Relaxed crystal structures

CoBr2·2H2O (C2/m), relaxed in r2SCAN+rVV10:
{"group": "C2/m", "cell": {"a": 7.607, "b": 8.604, "c": 3.696, "beta": 97.68}, "sites": [["Co", "2a", 0, 0, 0], ["O", "4g", 0, 0.2321, 0], ["H", "8j", 0.0867, 0.2987, 0.1439], ["Br", "4i", 0.2441, 0, 0.5637]]}

CoO(OH) (P63mc), relaxed in r2SCAN+rVV10:
{"group": "P6_3mc", "cell": {"a": 2.839, "c": 8.721}, "sites": [["Co", "2a", 0, 0, 0], ["O", "2b", "1/3", "2/3", 0.1112], ["O", "2b", "1/3", "2/3", 0.3921], ["H", "2b", "1/3", "2/3", 0.2339]]}

CoO(OH) (P3m1), no spin, relaxed in r2SCAN+rVV10:
{"group": "P3m1", "cell": {"a": 2.834, "c": 4.37}, "sites": [["Co", "1a", 0, 0, 0], ["O", "1b", "1/3", "2/3", 0.2243], ["H", "1b", "1/3", "2/3", 0.4478], ["O", "1c", "2/3", "1/3", 0.7836]]}

CoO(OH)·H2O (Cm), relaxed in r2SCAN+rVV10:
{"group": "Cm", "cell": {"a": 4.923, "b": 2.881, "c": 7.073, "beta": 103.62}, "sites": [["Co", "2a", 0, 0, 0], ["O", "2a", 0.3834, 0, 0.1421], ["O", "2a", 0.6206, 0, 0.8656], ["O", "2a", 0.633, 0, 0.5024], ["H", "2a", 0.4551, 0, 0.2875], ["H", "2a", 0.8305, 0, 0.5043], ["H", "2a", 0.6209, 0, 0.6425]]}

CoO(OH)·H2O (P1), no spin, relaxed in r2SCAN+rVV10:
{"group": "P1", "cell": {"a": 2.837, "b": 2.881, "c": 6.962, "alpha": 90.65, "beta": 78.71, "gamma": 119.81}, "sites": [["Co", "1a", 0, 0, 0], ["O", "1a", 0.2419, 0.6248, 0.144], ["O", "1a", 0.7533, 0.3736, 0.864], ["O", "1a", 0.2345, 0.8084, 0.5056], ["H", "1a", 0.1914, 0.6347, 0.2912], ["H", "1a", 0.6241, 0.9461, 0.5056], ["H", "1a", 0.0317, 0.6047, 0.6397]]}

Co2O2(OH)2·H2O (P1), no spin, relaxed in r2SCAN+rVV10:
{"group": "P1", "cell": {"a": 4.887, "b": 2.86, "c": 6.408, "alpha": 89.35, "beta": 81.29, "gamma": 90.26}, "sites": [["Co", "1a", 0, 0, 0], ["Co", "1a", 0.5033, 0.4965, -0.0039], ["O", "1a", 0.309, -0.0085, 0.1555], ["O", "1a", 0.8026, 0.4928, 0.1561], ["O", "1a", 0.1942, 0.5051, 0.8532], ["O", "1a", 0.6985, -0.0005, 0.8501], ["O", "1a", 0.4966, 0.2293, 0.5066], ["H", "1a", 0.3252, 0.016, 0.3069], ["H", "1a", 0.7237, 0.4532, 0.3079], ["H", "1a", 0.3593, 0.3976, 0.6093], ["H", "1a", 0.604, 0.0725, 0.6066]]}

Co(OH)2 (Cmc21), relaxed in r2SCAN+rVV10:
{"group": "Cmc2_1", "cell": {"a": 3.072, "b": 10.861, "c": 4.623}, "sites": [["Co", "4a", 0, 0.6835, 0], ["O", "4a", 0, 0.311, -0.0398], ["O", "4a", 0, 0.0648, -0.0256], ["H", "4a", 0, 0.3979, 0.0073], ["H", "4a", 0, 0.0182, 0.7913]]}

ZnCo(OH)4 (Cm), relaxed in r2SCAN+rVV10:
{"group": "Cm", "cell": {"a": 10.79, "b": 3.053, "c": 4.804, "beta": 89.84}, "sites": [["Co", "2a", 0.672, 0, 0], ["Zn", "2a", 0.309, 0, 0.4861], ["O", "2a", 0.3, 0, 0.0604], ["O", "2a", 0.6838, 0, 0.5617], ["O", "2a", 0.0531, 0, 1.0345], ["O", "2a", 0.9296, 0, 0.5326], ["H", "2a", 0.3849, 0, -0.0054], ["H", "2a", 0.5968, 0, 0.5115], ["H", "2a", -0.0276, 0, 0.7126], ["H", "2a", 1.0093, 0, 0.2149]]}

Zn(OH)2 (Cmc21), no spin, relaxed in r2SCAN+rVV10:
{"group": "Cmc2_1", "cell": {"a": 3.06, "b": 10.86, "c": 4.866}, "sites": [["Zn", "4a", 0, 0.6822, 0], ["O", "4a", 0, 0.3058, 0.0801], ["O", "4a", 0, 0.0626, 1.0557], ["H", "4a", 0, 0.3919, 0.028], ["H", "4a", 0, 0.015, 0.8833]]}

Co(OH)Cl (P63mc), relaxed in r2SCAN+rVV10:
{"group": "P6_3mc", "cell": {"a": 3.349, "c": 10.024}, "sites": [["Co", "2b", "1/3", "2/3", 0], ["O", "2a", 0, 0, 0.0757], ["H", "2a", 0, 0, 0.1725], ["Cl", "2b", "1/3", "2/3", 0.3428]]}
